Relaxed structures from a DFT study of MeCHO adsorbed on amorphous SiO2 with 4.1 OH per nm²

They can include metastable forms and reference structures, such as a clean host or a free molecule. Learned potentials proposed many of the starting structures, and made any amorphous part.

A slab (C2H16O61Si29), relaxed in r2SCAN+rVV10 with the first 34 atoms held:
108
Lattice="12.0481 0 0 -0.1842 12.0409 0 0 0 32" pbc="T T F"
H 6.495 8.504 5
H 1.397 2.37 5.221
H 5.891 4.253 5.189
H 11.44 11.547 5.236
O 0.269 11.591 5.618
O 0.771 2.226 5.933
O 8.161 3.645 6.092
H 10.633 4.226 6.212
Si 6.606 3.958 6.436
Si 6.571 8.685 6.449
Si 0.771 0.764 6.654
O 7.192 10.182 6.744
H 2.94 4.14 6.884
Si 9.444 3.98 7.027
O 5.941 2.668 7.147
O 7.549 7.546 7.092
O 5.076 8.57 7.086
O 2.237 0.405 7.21
O 6.488 5.182 7.481
O 9.145 0.083 7.704
O 11.695 0.874 7.784
O 9.067 5.368 7.81
O 3.884 10.753 7.875
O 9.703 2.679 7.951
Si 7.654 6.183 7.968
Si 7.948 10.878 8
Si 3.326 0.06 8.346
Si 10.2 1.178 8.301
Si 4.285 9.267 8.312
O 8.806 9.659 8.647
O 2.967 8.441 8.835
O 6.863 11.426 9.101
O 5.329 9.28 9.562
O 2.308 11.819 9.685
Si 3.024 4.296 8.329
O 3.025 5.893 8.454
O 4.469 1.165 8.661
Si 5.37 2.512 8.67
O 4.391 3.747 8.99
O 1.818 3.596 9.16
O 7.319 6.416 9.535
Si 2.855 7.018 9.568
O 6.528 2.611 9.813
O 10.355 1.098 9.901
Si 9.194 9.469 10.216
O 1.409 6.77 10.267
O 11.729 3.287 10.534
O 10.678 9.995 10.507
O 4.133 7.029 10.579
Si 1.294 3.312 10.666
O 9.003 7.953 10.708
Si 7.11 11.489 10.706
O 9.039 3.186 10.757
Si 10.45 2.373 10.905
Si 4.965 8.4 10.911
O 7.975 0.857 11.041
Si 7.615 2.43 11.009
Si 7.659 7.076 10.965
Si 2 0.276 11.139
O 8.17 10.35 11.101
O 1.943 1.915 11.228
O 0.326 11.783 11.374
O 6.409 7.991 11.489
O 1.693 4.566 11.658
Si 1.171 6.123 11.738
O 5.864 11.33 11.727
O 3.974 9.259 11.849
Si 11.411 10.579 11.824
O 7.944 6.042 12.167
O 11.71 6.141 12.336
O 2.759 11.624 12.269
O 10.724 1.852 12.395
O 0.221 9.323 12.376
O 7.143 2.758 12.521
O 1.961 7.174 12.707
O 10.343 11.236 12.874
Si 3.371 10.275 12.955
Si 1.165 8.453 13.371
Si 5.961 11.281 13.379
Si 10.342 0.716 13.485
H 3.511 2.279 13.565
H 8.033 10.441 13.574
Si 8.25 6.449 13.727
O 9.707 7.191 13.746
Si 11.194 6.587 13.84
O 6.253 0.733 13.948
O 8.79 0.988 13.854
Si 7.407 1.865 13.885
O 2.287 9.492 13.879
O 7.131 10.26 13.864
O 4.57 10.697 13.934
H 7.034 8.314 14.144
O 7.11 7.374 14.367
O 0.154 7.741 14.422
C 2.978 2.231 14.521
H 2.465 4.373 14.504
H 2.479 1.271 14.629
C 2.03 3.36 14.59
O 8.382 5.094 14.619
O 11.34 0.836 14.739
O 0.822 3.244 14.738
H 11.842 1.661 14.838
H 11.798 4.589 14.795
O 11.117 5.297 14.815
H 9.301 4.934 14.905
H 7.549 3.713 15.075
O 7.25 2.787 15.177
H 3.751 2.358 15.285

A slab (C2H16O61Si29), relaxed in r2SCAN+rVV10 with the first 34 atoms held:
108
Lattice="12.0481 0 0 -0.1842 12.0409 0 0 0 32" pbc="T T F"
H 6.495 8.504 5
H 1.397 2.37 5.221
H 5.891 4.253 5.189
H 11.44 11.547 5.236
O 0.269 11.591 5.618
O 0.771 2.226 5.933
O 8.161 3.645 6.092
H 10.633 4.226 6.212
Si 6.606 3.958 6.436
Si 6.571 8.685 6.449
Si 0.771 0.764 6.654
O 7.192 10.182 6.744
H 2.94 4.14 6.884
Si 9.444 3.98 7.027
O 5.941 2.668 7.147
O 7.549 7.546 7.092
O 5.076 8.57 7.086
O 2.237 0.405 7.21
O 6.488 5.182 7.481
O 9.145 0.083 7.704
O 11.695 0.874 7.784
O 9.067 5.368 7.81
O 3.884 10.753 7.875
O 9.703 2.679 7.951
Si 7.654 6.183 7.968
Si 7.948 10.878 8
Si 3.326 0.06 8.346
Si 10.2 1.178 8.301
Si 4.285 9.267 8.312
O 8.806 9.659 8.647
O 2.967 8.441 8.835
O 6.863 11.426 9.101
O 5.329 9.28 9.562
O 2.308 11.819 9.685
Si 3.021 4.293 8.329
O 3.017 5.889 8.456
O 4.468 1.165 8.66
Si 5.368 2.513 8.669
O 4.389 3.747 8.99
O 1.815 3.582 9.153
O 7.321 6.417 9.536
Si 2.853 7.018 9.567
O 6.526 2.614 9.812
O 10.351 1.096 9.901
Si 9.196 9.47 10.216
O 1.407 6.778 10.264
O 11.727 3.281 10.534
O 10.679 9.996 10.509
O 4.134 7.027 10.576
Si 1.291 3.309 10.662
O 9.002 7.956 10.711
Si 7.108 11.488 10.706
O 9.036 3.185 10.759
Si 10.446 2.371 10.906
Si 4.964 8.399 10.91
O 7.968 0.858 11.042
Si 7.61 2.431 11.009
Si 7.659 7.077 10.967
Si 2.002 0.275 11.141
O 8.173 10.353 11.101
O 1.942 1.915 11.235
O 0.329 11.78 11.38
O 6.407 7.988 11.492
O 1.695 4.569 11.64
Si 1.175 6.122 11.733
O 5.863 11.321 11.725
O 3.968 9.259 11.843
Si 11.411 10.577 11.828
O 7.951 6.041 12.166
O 11.714 6.139 12.332
O 2.761 11.628 12.274
O 10.716 1.847 12.395
O 0.216 9.319 12.381
O 7.132 2.76 12.519
O 1.965 7.173 12.702
O 10.342 11.235 12.878
Si 3.371 10.272 12.954
H 3.666 3.33 13.363
Si 1.167 8.448 13.371
Si 5.959 11.275 13.378
Si 10.328 0.714 13.486
H 8.033 10.438 13.572
Si 8.262 6.429 13.729
O 8.773 0.983 13.844
Si 11.212 6.572 13.842
O 9.721 7.163 13.763
O 6.238 0.729 13.941
Si 7.391 1.861 13.88
O 2.286 9.491 13.878
O 7.131 10.257 13.865
O 4.572 10.683 13.934
H 7.04 8.289 14.157
C 3.213 3.54 14.337
H 2.162 1.608 14.404
H 2.995 4.602 14.434
O 7.123 7.349 14.379
O 0.164 7.73 14.424
C 2.008 2.7 14.487
O 8.395 5.064 14.607
O 11.313 0.846 14.748
O 0.879 3.115 14.7
H 11.874 4.611 14.802
O 11.156 5.27 14.807
H 11.767 1.701 14.857
H 9.309 4.896 14.897
H 3.957 3.226 15.077
H 7.542 3.701 15.079
O 7.231 2.778 15.176

A slab (C2H16O61Si29), relaxed in r2SCAN+rVV10 with the first 34 atoms held:
108
Lattice="12.0481 0 0 -0.1842 12.0409 0 0 0 32" pbc="T T F"
H 6.495 8.504 5
H 1.397 2.37 5.221
H 5.891 4.253 5.189
H 11.44 11.547 5.236
O 0.269 11.591 5.618
O 0.771 2.226 5.933
O 8.161 3.645 6.092
H 10.633 4.226 6.212
Si 6.606 3.958 6.436
Si 6.571 8.685 6.449
Si 0.771 0.764 6.654
O 7.192 10.182 6.744
H 2.94 4.14 6.884
Si 9.444 3.98 7.027
O 5.941 2.668 7.147
O 7.549 7.546 7.092
O 5.076 8.57 7.086
O 2.237 0.405 7.21
O 6.488 5.182 7.481
O 9.145 0.083 7.704
O 11.695 0.874 7.784
O 9.067 5.368 7.81
O 3.884 10.753 7.875
O 9.703 2.679 7.951
Si 7.654 6.183 7.968
Si 7.948 10.878 8
Si 3.326 0.06 8.346
Si 10.2 1.178 8.301
Si 4.285 9.267 8.312
O 8.806 9.659 8.647
O 2.967 8.441 8.835
O 6.863 11.426 9.101
O 5.329 9.28 9.562
O 2.308 11.819 9.685
Si 3.019 4.293 8.329
O 3.015 5.889 8.464
O 4.473 1.158 8.66
Si 5.37 2.508 8.67
O 4.379 3.731 8.983
O 1.805 3.599 9.159
O 7.334 6.416 9.536
Si 2.843 7.022 9.569
O 6.53 2.58 9.811
O 10.363 1.099 9.902
Si 9.191 9.465 10.216
O 1.393 6.78 10.27
O 10.68 9.987 10.505
O 11.728 3.288 10.56
O 4.103 7.051 10.59
Si 1.296 3.312 10.668
O 8.993 7.957 10.715
Si 7.115 11.498 10.704
O 9.043 3.187 10.768
Si 10.449 2.369 10.911
Si 4.966 8.397 10.912
O 7.992 0.86 11.038
Si 7.615 2.432 11.011
Si 7.654 7.06 10.975
Si 2.013 0.28 11.141
O 8.177 10.359 11.106
O 1.944 1.916 11.222
O 0.341 11.772 11.376
O 5.525 4.888 11.539
O 6.407 7.981 11.497
O 1.695 4.572 11.655
Si 1.178 6.125 11.739
O 5.873 11.348 11.732
Si 11.433 10.56 11.81
O 3.991 9.271 11.857
H 4.41 3.347 12.19
O 8.023 6.071 12.192
O 2.773 11.632 12.27
O 10.721 1.831 12.403
C 4.849 4.353 12.381
O 11.723 6.141 12.367
O 0.236 9.301 12.365
O 7.179 2.727 12.544
O 1.979 7.169 12.708
O 10.383 11.21 12.889
Si 3.386 10.287 12.956
Si 1.194 8.453 13.366
H 8.009 10.373 13.434
Si 5.966 11.28 13.382
Si 10.336 0.691 13.473
C 4.558 4.922 13.728
Si 8.274 6.475 13.75
H 4.945 5.935 13.83
O 9.739 7.205 13.823
O 7.143 10.251 13.844
O 8.788 0.918 13.857
Si 7.429 1.832 13.899
H 3.482 4.896 13.92
Si 11.224 6.608 13.862
O 2.298 9.502 13.88
O 4.581 10.693 13.945
O 6.261 0.721 13.981
H 7.04 8.34 14.131
O 7.129 7.406 14.376
O 0.192 7.752 14.439
H 5.02 4.27 14.478
O 11.325 0.952 14.73
O 8.372 5.122 14.656
H 11.831 4.637 14.835
O 11.149 5.312 14.855
H 9.277 4.946 14.961
H 7.596 3.698 15.069
O 7.334 2.763 15.192
H 11.28 0.368 15.487

A slab (C2H16O61Si29), relaxed in r2SCAN+rVV10 with the first 34 atoms held:
108
Lattice="12.0481 0 0 -0.1842 12.0409 0 0 0 32" pbc="T T F"
H 6.495 8.504 5
H 1.397 2.37 5.221
H 5.891 4.253 5.189
H 11.44 11.547 5.236
O 0.269 11.591 5.618
O 0.771 2.226 5.933
O 8.161 3.645 6.092
H 10.633 4.226 6.212
Si 6.606 3.958 6.436
Si 6.571 8.685 6.449
Si 0.771 0.764 6.654
O 7.192 10.182 6.744
H 2.94 4.14 6.884
Si 9.444 3.98 7.027
O 5.941 2.668 7.147
O 7.549 7.546 7.092
O 5.076 8.57 7.086
O 2.237 0.405 7.21
O 6.488 5.182 7.481
O 9.145 0.083 7.704
O 11.695 0.874 7.784
O 9.067 5.368 7.81
O 3.884 10.753 7.875
O 9.703 2.679 7.951
Si 7.654 6.183 7.968
Si 7.948 10.878 8
Si 3.326 0.06 8.346
Si 10.2 1.178 8.301
Si 4.285 9.267 8.312
O 8.806 9.659 8.647
O 2.967 8.441 8.835
O 6.863 11.426 9.101
O 5.329 9.28 9.562
O 2.308 11.819 9.685
Si 2.985 4.28 8.333
O 3.003 5.877 8.459
Si 5.336 2.517 8.633
O 4.465 1.16 8.656
O 4.353 3.732 8.996
O 1.778 3.543 9.141
O 7.349 6.417 9.546
Si 2.887 7.012 9.573
O 6.577 2.63 9.651
O 10.302 1.101 9.912
Si 9.265 9.497 10.204
O 1.486 6.731 10.334
O 10.818 9.834 10.442
O 11.713 3.225 10.592
O 4.189 7.029 10.552
Si 1.284 3.236 10.66
O 9.003 8.003 10.723
Si 7.173 11.545 10.706
O 9.007 3.237 10.752
Si 10.385 2.368 10.93
Si 7.547 2.537 10.921
Si 4.999 8.404 10.909
Si 7.683 7.102 10.969
O 7.875 0.97 11.137
O 8.359 10.521 11.064
Si 2.003 0.211 11.16
O 1.9 1.837 11.227
O 6.445 8.027 11.485
O 0.355 11.647 11.456
O 1.768 4.456 11.636
O 5.939 11.29 11.725
Si 1.306 6.01 11.777
Si 11.669 10.24 11.751
O 4.034 9.245 11.881
O 0.702 9.061 12.034
O 7.975 6.105 12.203
O 6.804 3.07 12.254
O 2.805 11.599 12.276
O 10.526 1.865 12.445
O 11.842 6.06 12.362
O 2.183 6.954 12.787
Si 3.464 10.284 12.977
O 10.682 10.397 13.032
Si 1.418 8.312 13.296
Si 6.016 11.463 13.365
Si 6.952 2.409 13.732
Si 8.328 6.599 13.731
O 9.836 7.208 13.698
O 6.194 0.988 13.768
Si 11.303 6.57 13.824
Si 9.985 1.641 13.946
O 2.42 9.43 13.902
O 4.661 10.79 13.926
O 7.273 10.662 13.985
H 8.141 11.108 14.047
O 8.499 2.233 14.124
H 7.319 8.62 14.079
H 11.717 11.83 14.089
O 9.856 0.033 14.218
C 10.813 11.212 14.173
O 0.287 7.746 14.319
O 7.292 7.681 14.313
O 8.415 5.319 14.722
O 6.345 3.437 14.838
H 5.414 3.667 14.798
O 11.253 5.299 14.845
H 11.332 3.176 14.887
H 7.631 4.781 14.921
O 11.022 2.268 15.007
H 10.351 5.152 15.177
C 10.816 10.388 15.432
H 11.692 9.746 15.475
H 9.923 9.76 15.453
H 10.811 11.053 16.295
